Relaxed surfaces of Li2Si4O9 (C2/c)

Miller indices refer to the conventional cell with roughly a = 24.8 Å, b = 6.2 Å, c = 4.9 Å, beta = 92.5°. A slab's termination, or an adsorbate's site, needn't be the most stable one. Unless it was free, the lattice is the bulk crystal's, which may come from another functional.

A (100) slab (4 Li, 18 O and 8 Si atoms), relaxed in r2SCAN:
30
Lattice="4.8974 0 0 0 6.106 0 0 0 24.6183" pbc="T T F"
Li 2.256 0.781 7.23
Li 4.704 5.325 7.23
O 4.101 0.956 7.331
O 1.652 5.15 7.331
O 1.327 2.525 7.78
O 3.776 3.581 7.78
Si 4.635 2.201 8.134
Si 2.186 3.905 8.134
O 4.533 2.015 9.748
O 2.084 4.091 9.748
O 1.519 0.427 10.667
O 3.968 5.679 10.667
Si 4.882 0.898 10.854
Si 2.433 5.208 10.854
O 4.656 1.527 12.309
O 2.207 4.58 12.309
Si 4.43 2.155 13.765
Si 1.981 3.951 13.765
O 2.895 2.626 13.951
O 0.446 3.48 13.951
O 4.779 1.038 14.87
O 2.33 5.068 14.87
Si 4.676 0.852 16.484
Si 2.228 5.254 16.484
O 3.087 0.528 16.839
O 0.638 5.578 16.839
O 0.313 2.097 17.287
O 2.762 4.009 17.287
Li 2.159 2.272 17.388
Li 4.607 3.834 17.388

A (111) slab (20 Li, 90 O and 40 Si atoms), relaxed in r2SCAN:
150
Lattice="7.8274 0 0 2.0792 12.5103 0 0 0 33.7509" pbc="T T F"
Li 2.417 1.396 7.873
O 6.162 11.241 8.028
O 3.715 2.586 8.306
O 8.466 9.899 8.325
O 2.616 8.149 8.414
Si 7.658 11.237 8.541
O 3.708 12.281 8.465
O 5.44 7.2 8.565
Li 5.591 2.004 8.913
Si 4.79 11.274 8.999
Si 4.136 8.116 9.089
O 6.148 0.01 9.159
O 7.936 7.507 9.223
Si 9.085 8.619 9.189
O 4.511 9.682 9.164
O 7.451 5.01 9.288
Si 6.722 6.465 9.441
Li 0.133 0.596 9.599
O 7.315 2.397 9.583
Si 3.459 3.342 9.688
O 4.051 4.898 9.745
O 1.85 3.58 10.008
Si 8.056 3.683 10.127
O 3.766 7.461 10.517
O 5.367 11.804 10.455
O 9.282 9.181 10.694
O 4.259 2.512 10.822
Si 4.409 6.005 10.846
O 6.022 6.305 10.899
Li 4.695 0.658 11.084
O 3.033 12.313 11.68
Li 6.002 2.598 11.794
O 7.749 3.739 11.792
Si 4.613 11.902 11.931
O 7.036 9.267 12.063
O 6.269 0.67 12.189
Si 8.661 9.306 12.203
O 3.887 5.636 12.311
Li 3.4 2.708 12.517
O 4.659 10.388 12.519
Si 9.543 12.272 12.685
O 3.307 0.486 12.776
O 9.126 10.707 12.832
Si 5.753 9.332 13.067
O 5.036 7.906 13.202
O 9.168 8.118 13.157
Si 8.48 3.962 13.272
O 1.008 5.547 13.27
O 4.996 2.973 13.5
Li 4.976 1.04 13.611
O 1.894 3.039 13.64
Si 4.419 6.481 13.6
Li 2.057 1.157 14.15
Si 1.533 6.814 14.088
O 0.2 0.259 14.171
O 5.573 5.574 14.232
O 7.349 3.713 14.48
Si 5.722 3.972 14.477
O 3.104 6.677 14.514
O 6.31 9.804 14.51
O 5.704 0.481 15.375
Li 3.024 3.099 15.443
O 8.579 6.915 15.501
Si 7.318 0.229 15.67
O 3.118 1.169 15.744
O 4.029 10.074 15.763
O 5.07 3.778 15.979
Si 5.634 9.981 15.97
O 9.547 11.226 16.243
Si 4.37 0.402 16.345
Li 7.985 3.262 16.474
O 6.19 11.334 16.638
O 7.899 1.317 16.671
Si 2.77 10.127 16.776
O 2.056 8.7 16.875
O 5.97 8.7 16.875
Si 1.342 7.273 16.975
O 1.961 3.572 17.08
O 5.75 6.066 17.113
Li 1.875 1.628 17.277
Si 5.49 4.487 17.406
O 2.392 6.174 17.507
O 4.79 1.111 17.771
Si 6.305 7.419 17.78
O 6.742 3.721 18.007
O 7.91 7.325 17.988
Si 2.543 4.66 18.081
O 3.361 10.484 18.249
Li 6.836 1.791 18.308
O 4.156 4.408 18.376
O 5.629 7.596 19.24
O 8.836 10.723 19.237
Si 4.138 0.918 19.274
O 2.512 1.176 19.271
O 6.367 11.825 19.519
Li 7.804 3.732 19.601
O 1.832 4.63 19.58
Si 2.579 10.585 19.663
O 7.967 1.85 20.111
Li 4.884 3.85 20.14
Si 7.52 10.918 20.15
O 4.864 1.916 20.251
Si 1.38 0.928 20.479
O 6.904 9.494 20.548
O 3.105 11.853 20.481
O 2.771 9.282 20.594
Si 6.186 8.067 20.684
O 2.813 6.693 20.919
O 6.553 4.403 20.975
Si 2.396 5.128 21.066
Li 6.46 2.182 21.233
O 7.28 7.011 21.232
O 8.053 11.763 21.44
Si 3.278 8.094 21.548
O 3.591 4.219 21.562
O 4.904 8.132 21.688
Si 7.326 5.497 21.82
O 2.111 1.15 21.959
Li 3.858 2.291 21.957
O 1.079 5.086 22.071
Li 5.165 4.231 22.667
O 5.601 2.377 22.929
O 5.918 11.094 22.852
Si 7.53 11.394 22.905
O 2.657 8.219 23.057
O 8.174 9.939 23.234
O 6.572 5.595 23.296
Si 1.804 1.206 23.624
O 8.011 1.309 23.743
O 7.888 12.502 24.006
Si 6.401 1.548 24.063
O 2.545 2.492 24.168
Li 1.9 4.293 24.152
Si 5.217 10.934 24.31
O 4.003 9.892 24.528
O 4.489 12.39 24.463
O 3.712 4.879 24.592
O 7.429 7.717 24.587
Si 2.854 8.781 24.562
Si 7.803 9.283 24.661
Li 4.269 2.885 24.837
Si 7.149 6.126 24.752
Si 4.281 6.163 25.21
O 6.5 10.199 25.186
O 8.232 5.118 25.286
O 9.323 9.25 25.337
O 6.145 2.304 25.445
O 3.473 7.501 25.426
O 5.777 6.158 25.723
Li 7.443 3.493 25.878

A (021) slab (16 Li, 72 O and 32 Si atoms), relaxed in r2SCAN with the first 51 atoms held:
120
Lattice="11.5422 0 0 5.361 12.3021 0 0 0 26.7417" pbc="T T F"
O 9.604 6.286 11.341
O 11.698 7.892 11.265
O 7.509 4.679 11.418
O 9.934 3.709 11.694
Si 10.157 7.738 11.726
O 4.95 4.69 11.941
Si 13.168 7.742 11.928
Li 4.139 1.02 12.044
Si 9.932 2.115 12.006
O 9.502 11.363 11.952
O 6.279 10.808 12.127
Li 7.128 1.023 12.211
Si 1.381 2.119 12.175
O 1.631 3.721 12.262
O 12.609 11.371 12.308
O 13.297 6.313 12.637
O 15.199 10.816 12.55
O 11.394 1.809 12.723
O 2.443 1.255 12.966
O 13.42 8.904 13.011
O 8.773 1.817 13.146
Si 13.671 10.506 13.099
Li 7.923 11.602 13.063
Li 10.913 11.605 13.229
O 5.55 1.262 13.321
Si 13.425 4.883 13.346
O 10.101 7.935 13.332
Si 5.119 10.51 13.268
Si 4.895 4.887 13.547
O 5.118 8.916 13.579
O 5.448 6.339 13.932
O 7.542 7.946 13.856
O 3.354 4.733 14.008
O 5.778 3.763 14.285
Si 6.001 7.792 14.316
O 12.336 4.744 14.531
Si 9.012 7.796 14.518
O 5.346 11.417 14.543
Li 11.525 1.074 14.634
Si 5.776 2.169 14.596
O 13.665 10.861 14.717
Li 2.972 1.077 14.801
Si 8.767 2.173 14.765
O 9.018 3.775 14.853
O 8.453 11.424 14.898
O 11.043 10.87 15.141
O 9.141 6.366 15.227
O 7.238 1.863 15.313
O 9.829 1.308 15.556
O 9.264 8.958 15.601
Li 15.31 11.656 15.653
Li 3.352 0.97 6.827
O 9.231 11.552 7.121
O 11.873 10.938 7.477
Si 10.481 11.719 8.036
O 6.923 7.994 8.1
Li 7.576 11.4 8.126
O 5.427 1.068 8.204
O 2.145 1.192 8.156
O 13.417 8.827 8.301
Si 12.972 10.329 8.449
O 4.271 7.722 8.62
O 13.555 6.261 8.78
O 2.352 3.711 9.071
Si 12.819 4.894 9.138
Si 14.324 7.665 9.117
Si 5.874 7.699 9.18
Si 2.435 2.091 9.41
O 11.325 4.716 9.376
O 10.375 10.981 9.523
O 13.553 11.28 9.517
Si 5.462 1.956 9.628
O 5.805 3.559 9.636
Li 11.387 0.818 9.738
Li 8.207 0.906 9.732
O 5.227 11.304 9.726
O 5.897 6.2 9.941
O 7.77 10.718 9.972
O 3.896 1.852 10.155
O 5.881 8.788 10.447
O 6.529 1.184 10.503
Si 6.227 10.361 10.517
O 1.315 1.785 10.564
O 9.727 1.235 10.695
Si 5.993 4.816 10.697
O 14.205 7.926 10.696
Si 9.234 10.479 10.665
Li 15.145 11.474 10.682
Li 11.835 11.591 10.72
O 9.366 8.881 10.908
Si 9.049 4.858 11.122
O 3.237 7.141 15.334
O 4.621 1.895 15.741
Si 9.498 10.59 15.824
Li 6.874 11.566 15.817
O 5.689 8.083 15.894
Si 12.494 10.508 15.868
O 1.493 1.342 15.989
Si 9.04 4.951 15.974
O 12.69 8.887 16.062
Si 12.058 4.993 16.151
Si 13.632 7.647 16.415
Si 4.44 7.212 16.517
O 10.539 4.774 16.625
O 12.608 6.41 16.651
Si 2.047 2.434 16.946
O 7.738 4.908 16.882
O 12.94 3.86 16.953
O 5.123 5.852 16.951
O 12.805 11.314 17.168
Li 7.38 0.817 17.309
O 9.46 10.942 17.339
Si 4.908 2.119 17.414
O 5.643 3.521 17.521
O 14.847 7.877 17.543
Si 6.304 4.988 17.759
O 3.291 2.259 17.882
O 5.733 1.007 18.103
Li 10.947 11.503 18.183
O 6.559 5.495 19.204

A (11-1) slab (20 Li, 90 O and 40 Si atoms), relaxed in r2SCAN:
150
Lattice="7.8274 0 0 -2.684 12.3946 0 0 0 32.9436" pbc="T T F"
O 2.444 7.928 7.145
Li 1.29 9.38 7.383
Li -2.294 11.382 7.432
O 7.08 0.498 7.821
O -0.644 10.298 7.845
Li 2.623 12.214 8.3
O 3.453 5.618 8.417
Si 2.597 7.068 8.428
O 3.668 0.531 8.745
O 4.788 9.907 8.819
O 2.217 10.387 8.888
Si 7.507 1.392 9.027
O -0.432 3.054 9.012
O 1.118 6.559 8.965
O 2.7 3.039 9.075
O -1.2 7.979 9.055
Si -1.428 9.62 9.059
Li 0.547 11.137 9.139
Si 3.474 4.402 9.455
O 1.173 1.014 9.589
Si 2.756 1.486 9.558
Si 3.382 9.582 9.597
Si -0.208 6.922 9.732
O 3.206 7.963 9.696
O 4.959 3.818 9.858
Si 6.533 3.967 10.005
O -0.95 5.497 10.014
O 6.465 1.127 10.304
O -1.057 10.335 10.458
O 2.792 4.943 10.821
O 3.091 1.264 11.214
O 0.063 7.462 11.244
O 3.608 10.1 11.209
Li -1.323 12.107 11.174
O 6.925 3.368 11.694
Si 6.776 1.552 11.815
Li 5.58 9.884 11.822
O 0.249 0.97 12.421
Si 2.85 4.609 12.373
O 5.389 7.721 12.35
Si -0.857 7.301 12.538
Si 3.821 1.713 12.573
O 1.273 10.298 12.62
O 5.42 1.337 12.692
O 3.738 3.31 12.704
Si 2.86 9.929 12.666
O 1.333 4.351 12.875
Si -0.25 4.306 13.021
O -0.927 5.745 12.978
O 2.915 8.326 13.005
O 3.562 5.809 13.144
Si 4.105 7.308 13.295
O -1.271 10.711 13.309
O -0.225 8.272 13.636
Si 0.055 9.887 13.608
Li 1.295 0.209 13.689
O 3.568 10.737 13.846
O 3.158 0.991 13.895
Li 6.333 0.216 14.327
O -0.634 3.667 14.441
Li 5.254 10.738 14.749
O 4.618 7.368 14.835
O 0.194 0.248 15.189
O 0.559 10.104 15.172
Si 3.725 1.141 15.47
Li 2.473 10.704 15.544
O 4.003 2.749 15.577
O 5.001 0.257 15.78
Si -0.264 3.807 16.042
O 2.345 6.946 16.088
Si 3.954 6.806 16.201
Si 0.859 0.992 16.406
O 0.766 2.623 16.37
O 2.491 0.709 16.474
O 0.357 5.252 16.472
O 4.271 5.252 16.472
Si -0.145 9.513 16.538
O -1.777 9.795 16.47
O -0.052 7.881 16.573
Si 4.588 3.698 16.742
O 6.197 3.558 16.856
Si 0.978 6.697 16.901
O 3.541 10.247 17.164
O 4.538 7.755 17.366
Li 3.385 12.195 17.399
Si 4.816 9.363 17.473
O 0.155 0.401 17.772
O 0.52 10.257 17.755
O 3.923 3.136 18.109
Li 0.603 12.161 18.195
O 1.348 6.837 18.503
Li 2.208 10.288 18.616
O 5.384 9.513 19.049
O 2.289 12.162 19.097
Si 0.659 0.618 19.336
O 0.939 2.232 19.307
Li -0.581 10.295 19.255
Si 4.437 3.196 19.649
O -0.699 12.188 19.635
O 4.98 4.695 19.799
O 5.626 2.178 19.938
Si 0.964 6.198 19.923
O 1.641 4.76 19.965
O -0.619 6.153 20.068
O 4.804 7.195 20.239
O 7.268 0.206 20.323
Si 5.681 0.575 20.277
O 3.122 9.168 20.252
Si 1.571 3.203 20.406
Si 4.72 8.791 20.37
O 0.465 9.534 20.522
O 3.152 2.783 20.593
Si 5.692 5.896 20.57
Li 2.961 0.62 21.122
Si 1.765 8.952 21.129
O 1.617 7.136 21.25
O 4.934 0.404 21.735
O 0.651 3.042 21.7
O 5.451 9.24 21.729
Li -0.647 10.791 21.769
O 5.75 5.561 22.122
O 1.771 0.169 22.486
O 2.077 9.377 22.64
O 1.664 5.008 22.929
Si 2.008 6.537 22.939
O 3.582 6.686 23.086
O 5.336 2.541 23.247
Si 0.922 3.582 23.211
Si 5.16 0.923 23.347
Si 5.785 9.018 23.386
O -0.459 9.49 23.354
Si 5.067 6.102 23.489
Li -2.517 11.762 23.805
Si 2.142 0.885 23.884
O 1.914 2.525 23.889
O 1.146 7.45 23.931
O 5.842 7.466 23.869
Si 1.034 9.112 23.917
O -0.403 3.945 23.979
O 6.324 0.117 24.056
O 3.753 0.597 24.125
O 4.873 9.973 24.199
Si 5.945 3.436 24.516
O 5.089 4.886 24.526
Li 3.234 10.685 24.644
O 1.358 0.207 25.098
O 1.461 10.006 25.123
Li 0.324 11.517 25.511
Li 7.251 1.124 25.561
O 6.097 2.577 25.799

A (111) slab (12 Li, 54 O and 24 Si atoms), relaxed in r2SCAN with the first 30 atoms held:
90
Lattice="7.8274 0 0 2.0792 12.5103 0 0 0 24.4438" pbc="T T F"
O 5.688 0.504 10.786
O 8.744 6.8 10.799
Li 3.035 3.092 10.941
Si 7.303 0.223 11.028
O 4.902 3.918 11.148
O 4.018 10.146 11.207
O 3.167 1.171 11.312
Si 5.624 10.01 11.37
O 9.473 11.208 11.579
Si 4.425 0.374 11.845
Li 7.987 3.244 11.76
O 7.945 1.298 11.994
O 6.228 11.306 12.106
O 2.056 8.7 12.222
O 5.97 8.7 12.222
Si 2.715 10.158 12.162
O 5.712 6.094 12.337
Si 1.397 7.242 12.281
O 1.915 3.592 12.45
Si 5.435 4.515 12.599
Li 1.873 1.645 12.684
O 2.466 6.192 12.864
O 6.693 3.718 13.131
Si 6.316 7.389 13.074
O 7.921 7.253 13.237
O 4.958 0.971 13.296
Si 2.557 4.667 13.415
Li 6.825 1.797 13.502
O 3.196 10.599 13.644
O 4.172 4.385 13.658
O 2.975 12.256 7.089
Li 6.297 2.454 7.27
O 3.807 5.478 7.312
O 7.943 3.062 7.49
O 7.052 9.238 7.502
O 6.109 0.54 7.559
O 4.696 10.348 7.64
Si 4.378 11.896 7.73
Li 3.398 3.751 7.947
Si 8.483 9.302 8.147
Si 9.456 12.327 8.057
O 4.928 7.844 8.248
O 9.218 10.657 8.263
Si 5.641 9.227 8.367
O 3.19 0.383 8.456
Si 4.394 6.284 8.5
O 1.373 8.001 8.544
O 0.926 5.404 8.562
O 5.047 3.006 8.681
Si 0.671 3.762 8.77
Li 4.878 1.145 8.896
O 5.65 5.584 9.267
O 2.042 3.171 9.372
Si 1.638 6.556 9.373
O 0.183 0.233 9.523
Li 2.088 1.337 9.736
Si 5.731 4.017 9.698
O 3.214 6.525 9.653
O 6.16 9.758 9.825
O 7.319 3.717 10.008
O 2.542 1.172 14.436
O 5.78 7.642 14.619
Si 4.129 0.872 14.745
Li 7.772 3.552 14.707
O 8.726 10.875 14.791
O 1.85 4.656 14.921
O 7.819 1.718 15.072
Si 2.474 10.844 15.07
O 6.29 11.816 15.176
Li 4.982 3.744 15.547
Si 1.362 1.127 15.673
O 4.813 1.883 15.762
O 2.74 9.399 15.899
Si 7.545 11.116 15.944
O 3.186 11.995 15.882
O 6.67 4.507 15.988
Si 6.299 8.173 16.077
O 2.722 6.742 16.18
O 7.012 9.556 16.196
Si 3.457 8.097 16.297
Si 2.483 5.072 16.387
Li 6.462 1.138 16.496
Si 7.562 5.504 16.714
O 7.243 7.051 16.804
O 3.751 4.349 16.885
O 4.887 8.161 16.942
O 1.917 1.827 16.954
O 8.132 11.921 17.132
Li 3.563 2.435 17.174
O 1.137 5.144 17.355

A (10-1) slab (20 Li, 90 O and 40 Si atoms), relaxed in r2SCAN with the first 54 atoms held:
150
Lattice="6.106 0 0 0 24.9109 0 0 0 27.3005" pbc="T T F"
O 1.955 8.18 11.76
O 1.098 20.635 11.76
Si 2.19 9.783 11.866
Si 0.863 22.239 11.866
Li 5.245 10.87 12.012
Li 3.914 23.325 12.012
O 0.514 0.946 12.112
O 5.651 7.133 12.127
O 2.539 13.401 12.112
O 3.508 19.589 12.127
O 4.025 0.335 12.392
O 5.134 12.79 12.392
O 0.972 10.575 12.491
O 2.081 23.031 12.491
O 2.598 3.777 12.756
O 3.567 9.964 12.771
O 0.455 16.232 12.756
O 5.592 22.42 12.771
Li 2.192 0.04 12.87
Li 0.861 12.496 12.87
Si 5.243 1.127 13.016
Si 3.916 13.582 13.016
O 5.008 2.73 13.122
O 4.151 15.185 13.122
Si 5.224 6.727 13.631
Si 3.935 19.183 13.631
Si 3.935 3.796 13.669
O 4.58 5.262 13.65
Si 5.224 16.252 13.669
O 4.58 17.717 13.65
O 4.151 7.794 14.178
O 5.008 20.249 14.178
Si 3.916 9.397 14.284
Si 5.243 21.852 14.284
Li 0.861 10.483 14.43
Li 2.192 22.939 14.43
O 5.592 0.559 14.53
O 0.455 6.747 14.545
O 3.567 13.015 14.53
O 2.598 19.202 14.545
O 0.972 12.404 14.81
O 2.081 24.859 14.81
O 5.134 10.189 14.909
O 4.025 22.644 14.909
O 3.508 3.39 15.174
O 2.539 9.578 15.189
O 5.651 15.846 15.174
O 0.514 22.033 15.189
Li 5.245 12.109 15.289
Li 3.914 24.565 15.289
Si 0.863 0.74 15.434
Si 2.19 13.196 15.434
O 1.098 2.344 15.54
O 1.955 14.799 15.54
Li 0.797 9.778 7.138
O 5.988 8.213 7.231
O 0.968 11.716 7.383
Li 0.773 15.232 7.49
Li 5.331 12.276 7.613
O 2.63 14.001 7.676
O 5.346 14.132 7.795
O 0.434 16.997 7.913
Si 2.081 12.465 8.201
O 3.441 11.518 8.281
Si 3.995 14.715 8.352
O 3.951 16.366 8.386
O 5.28 3.596 8.547
Si 5.311 7.784 8.567
O 4.5 6.287 8.74
Si 5.283 17.262 8.778
O 4.877 18.969 8.751
O 5.036 21.758 8.807
O 4.149 8.874 8.983
Si 4.453 4.745 9.109
Si 4.315 20.378 9.117
Si 3.912 10.406 9.474
O 5.748 0.222 9.69
O 0.359 7.606 9.736
O 1.524 12.968 9.719
Si 5.346 23.484 9.714
Li 2.206 23.763 9.714
O 2.865 20.313 9.807
O 2.182 0.616 9.979
O 3.844 14.222 9.956
O 5.179 11.063 10.13
O 3.886 23.459 10.23
O 3.382 4.345 10.26
O 2.581 10.351 10.406
Li 5.477 12.829 10.441
O 5.514 17.009 10.405
O 0.579 22.847 10.366
Li 3.893 0.659 10.459
Si 0.888 1.294 10.514
Si 2.368 14.031 10.616
O 1.612 15.464 10.608
O 1.114 2.924 10.653
O 1.635 18.108 11.094
Si 2.077 4.152 11.213
O 1.331 5.572 11.214
Si 0.851 7.148 11.176
Si 0.772 16.699 11.218
Si 2.212 19.592 11.187
Si 2.212 3.387 16.114
Si 0.772 6.28 16.083
Si 0.851 15.831 16.125
O 1.331 17.407 16.087
Si 2.077 18.827 16.088
O 1.635 4.871 16.207
O 1.114 20.055 16.647
O 1.612 7.515 16.693
Si 2.368 8.948 16.685
Si 0.888 21.685 16.787
Li 3.893 22.32 16.841
O 0.579 0.132 16.935
O 5.514 5.97 16.896
Li 5.477 10.15 16.859
O 2.581 12.628 16.895
O 3.382 18.634 17.041
O 3.886 24.431 17.07
O 5.179 11.916 17.17
O 3.844 8.757 17.345
O 2.182 22.363 17.321
O 2.865 2.666 17.493
O 1.524 10.01 17.582
O 0.359 15.373 17.565
O 5.748 22.757 17.611
Li 2.206 24.127 17.586
Si 5.346 24.406 17.586
Si 3.912 12.573 17.827
Si 4.315 2.601 18.183
Si 4.453 18.234 18.192
O 4.149 14.105 18.318
O 5.036 1.221 18.494
O 4.877 4.01 18.549
Si 5.283 5.717 18.523
O 4.5 16.692 18.561
Si 5.311 15.195 18.733
O 5.28 19.383 18.753
O 3.951 6.613 18.914
Si 3.995 8.264 18.948
O 3.441 11.461 19.02
Si 2.081 10.514 19.099
O 0.434 5.982 19.387
O 5.346 8.847 19.506
O 2.63 8.978 19.624
Li 5.331 10.703 19.688
Li 0.773 7.747 19.81
O 0.968 11.263 19.918
O 5.988 14.766 20.069
Li 0.797 13.201 20.162

A (010) slab (16 Li, 72 O and 32 Si atoms), relaxed in r2SCAN with the first 52 atoms held:
120
Lattice="4.8974 0 0 -0.9665 24.5988 0 0 0 25.3623" pbc="T T F"
Li 4.602 0.871 10.489
Si 1.957 4.706 10.51
Si 2.234 10.333 10.491
Si 4.146 14.266 10.491
Si -0.475 19.893 10.51
Li 1.778 23.728 10.489
O 2.673 1.086 10.601
O 3.707 23.513 10.601
O 2.085 8.733 10.726
O -0.603 15.866 10.726
O 2.207 6.15 11.155
O -0.725 18.449 11.155
O 2.329 3.566 11.583
O 4.051 21.033 11.583
O 1.742 11.214 11.709
O -0.259 13.385 11.709
Si 2.18 1.966 11.818
Si 2.457 7.594 11.799
Li -0.188 11.429 11.82
Li 1.67 13.17 11.82
Si 3.922 17.005 11.799
Si -0.698 22.632 11.818
O 0.596 1.645 12.167
O 4.007 7.757 12.226
O 2.373 16.841 12.226
O 0.886 22.954 12.167
O 1.558 7.757 13.136
O -0.076 16.841 13.136
O 3.045 1.645 13.195
O 3.335 22.954 13.195
Si 4.629 1.966 13.544
Li 2.261 11.429 13.542
Li 4.119 13.17 13.542
Si 1.75 22.632 13.544
Si 0.009 7.594 13.563
Si 1.474 17.005 13.563
O 4.19 11.214 13.654
O 2.189 13.385 13.654
O -0.12 3.566 13.779
O 1.602 21.033 13.779
O -0.242 6.15 14.208
O 1.724 18.449 14.208
O 4.534 8.733 14.636
O 1.846 15.866 14.636
O 0.224 1.086 14.762
O 1.258 23.513 14.762
Li 2.153 0.871 14.873
Si 4.406 4.706 14.852
Si -0.215 10.333 14.871
Si 1.697 14.266 14.871
Si 1.974 19.893 14.852
Li -0.671 23.728 14.873
O 1.733 7.878 6.978
O -0.25 16.721 6.978
O 2.915 1.654 7.22
O 3.464 22.945 7.22
Li 2.273 11.47 7.465
Li 4.106 13.129 7.465
O 4.174 11.262 7.577
O 2.205 13.336 7.577
O -0.132 3.594 7.667
O 1.614 21.005 7.667
Si 4.287 2.053 7.77
Si 0.463 7.629 7.769
Si 1.019 16.97 7.769
Si 2.093 22.545 7.77
O -0.193 6.207 8.079
O 1.675 18.391 8.079
O 4.516 8.749 8.526
O 1.864 15.85 8.526
Li 2.103 0.851 8.68
O 0.263 1.15 8.704
Si 4.417 4.765 8.727
Si 1.963 19.833 8.727
O 1.219 23.449 8.704
Li -0.62 23.748 8.68
Si -0.224 10.37 8.761
Si 1.706 14.229 8.761
O 1.368 10.654 9.119
O 0.114 13.945 9.119
O 2.875 4.594 9.176
O 3.504 20.005 9.176
O 0.413 4.571 10.065
O 1.07 20.028 10.065
O 3.822 10.639 10.163
O 2.557 13.96 10.163
O 1.374 10.639 15.2
O 0.109 13.96 15.2
O 2.861 4.571 15.298
O 3.518 20.028 15.298
O 0.426 4.594 16.186
O 3.817 10.654 16.243
O 2.563 13.945 16.243
O 1.056 20.005 16.186
Si 1.968 4.765 16.636
Si 2.224 10.37 16.601
Si 4.155 14.229 16.601
Si -0.486 19.833 16.636
Li 4.551 0.851 16.682
O 2.712 1.15 16.658
O 3.668 23.449 16.658
Li 1.828 23.748 16.682
O 2.067 8.749 16.836
O -0.585 15.85 16.836
O 2.256 6.207 17.283
O 4.124 18.391 17.283
Si 1.838 2.053 17.592
Si 2.912 7.629 17.593
Si 3.467 16.97 17.593
Si -0.356 22.545 17.592
O 2.317 3.594 17.695
O 4.063 21.005 17.695
O 1.726 11.262 17.785
O -0.243 13.336 17.785
Li -0.176 11.47 17.897
Li 1.658 13.129 17.897
O 0.466 1.654 18.142
O 1.016 22.945 18.142
O 4.181 7.878 18.384
O 2.198 16.721 18.384

A (31-1) slab (20 Li, 90 O and 40 Si atoms), relaxed in r2SCAN:
150
Lattice="7.8274 0 0 0.3802 13.414 0 0 0 33.4152" pbc="T T F"
Li 5.199 1.487 6.377
O 3.451 1.44 6.906
O 6.816 1.886 6.962
Si 2.545 2.2 7.866
O 2.839 3.68 8.335
Si 7.374 2.014 8.393
O 1.201 1.581 8.488
O 2.177 8.708 8.885
O 7.347 3.503 9.104
O 3.329 6.101 9.304
O 6.62 1.093 9.533
Si 3.381 4.544 9.633
Li 0.981 10.006 9.697
Si 2.386 7.435 9.758
Li 5.065 11.686 9.85
O 4.846 3.859 9.947
Li 1.7 0.216 10.007
O 0.945 6.677 10.041
O 6.834 10.781 9.959
Si 6.406 3.976 10.31
O 3.866 13.324 10.375
O 6.551 8.17 10.513
O 6.645 5.461 10.779
O 2.459 4.09 10.884
Si 7.448 6.896 10.891
Si 6.245 9.74 11.009
O 4.581 10.006 10.973
Si 6.912 0.963 11.12
O 3.015 7.849 11.225
O 0.504 0.4 11.439
O 1.957 10.353 11.538
O 6.853 2.761 11.604
Si 3.233 9.398 11.688
Si 3.978 0.461 11.777
O 5.643 0.328 11.905
O 3.654 2.033 12.063
Si 2.804 3.376 12.298
Li 1.75 12.202 12.268
O 7.782 6.971 12.478
O 6.703 9.97 12.528
O 1.379 3.007 12.963
Li 0.678 10.031 13.045
O 3.708 12.987 12.998
Si 7.629 3.126 13.138
O 3.635 4.393 13.224
Li 6.738 11.805 13.192
O 3.589 9.237 13.323
O 5.358 6.431 13.423
O 7.146 4.585 13.463
Si 6.948 6.178 13.597
O 0.688 11.904 13.814
Li 5.504 9.723 13.956
Si 4.061 5.707 14.071
O 2.871 6.779 14.145
O 7.141 2.142 14.302
Si 2.888 8.372 14.529
O 1.285 8.777 14.611
O 5.422 11.691 14.591
Si 4.17 12.655 14.552
O 7.523 6.633 15.012
O 4.021 0.71 15.232
Si 1.266 12.279 15.233
O 2.888 11.954 15.324
O 6.596 9.078 15.426
Si 7.867 8.153 15.493
O 4.497 5.227 15.553
O 0.763 0.446 15.655
Si 7.571 1.672 15.826
O 3.613 8.684 15.899
Li 6.435 10.886 15.985
O 0.519 11.355 16.386
O 6.241 1.164 16.574
Si 4.634 1.339 16.58
O 0.357 2.895 16.708
O 4.271 2.895 16.708
Li 3.62 10.52 16.655
Si 3.908 4.451 16.835
O 2.3 4.626 16.841
Li 5.302 8.684 16.76
O 0.575 7.849 17.029
Li 2.487 8.318 17.431
O 5.308 10.52 17.516
Si 0.97 4.118 17.59
O 7.778 5.345 17.76
O 4.045 0.563 17.862
Si 1.054 11.051 17.922
O 2.326 10.127 17.99
O 6.033 7.251 18.092
O 4.52 5.08 18.184
Si 7.655 6.925 18.182
O 1.399 12.572 18.403
O 3.5 7.514 18.824
O 7.637 10.428 18.804
Si 4.751 6.549 18.863
Si 6.034 10.832 18.887
O 1.401 3.649 19.113
Si 4.48 0.083 19.344
O 6.05 12.425 19.27
Li 3.418 9.482 19.459
O 0.407 7.3 19.601
Si 1.974 13.026 19.818
O 1.396 1.205 19.953
O 3.564 12.774 19.992
O 5.333 9.968 20.092
O 4.906 1.397 20.191
Li 2.184 7.4 20.223
Si 0.913 2.664 20.277
O 5.214 6.217 20.417
Li 0.417 9.173 20.37
O 7.162 2.783 20.452
O 2.219 9.234 20.887
O 1.139 12.234 20.937
Si 5.737 2.414 21.117
Li 7.172 7.003 21.147
O 4.887 3.758 21.352
O 2.898 5.462 21.51
Si 4.564 5.329 21.638
Si 5.689 9.806 21.727
O 1.688 3.029 21.811
O 6.964 8.852 21.877
O 0.21 5.39 21.976
O 5.906 11.355 22.191
Si 1.63 4.828 22.296
O 4.34 9.199 22.442
Si 2.676 9.465 22.406
O 6.082 1.701 22.531
Si 1.474 12.309 22.525
O 1.897 0.33 22.636
O 2.37 11.035 22.902
O 5.056 5.88 23.04
Si 2.135 1.814 23.105
Li 6.841 5.575 23.408
O 7.977 12.528 23.374
O 3.695 1.931 23.469
O 2.087 8.423 23.456
Li 3.857 7.519 23.566
Li 7.94 9.198 23.719
Si 6.535 11.77 23.657
Si 5.161 1.246 23.782
O 1.921 4.697 23.882
O 5.593 13.104 24.111
O 1.194 2.287 24.312
O 6.745 10.496 24.531
O 7.34 4.209 24.928
Si 1.168 3.776 25.022
O 5.702 2.11 25.08
Si 5.996 3.591 25.549
O 1.725 3.904 26.453
O 5.09 4.35 26.51
Li 3.343 4.303 27.039
